Relaxed surfaces of P (R-3m)

Miller indices refer to the conventional cell with roughly a = 3.5 Å, c = 9.4 Å. A slab's termination, or an adsorbate's site, needn't be the most stable one. Unless it was free, the lattice is the bulk crystal's, which may come from another functional.

A (0001) slab (P10), relaxed in r2SCAN+D4:
10
Lattice="3.4521 0 0 -1.7261 2.9896 0 0 0 26.8718" pbc="T T F"
P 0 0 6.774
P 1.726 0.997 7.912
P 0 1.993 9.797
P 0 0 10.93
P 1.726 0.997 12.87
P 0 1.993 14.002
P 0 0 15.942
P 1.726 0.997 17.075
P 0 1.993 18.96
P 0 0 20.098
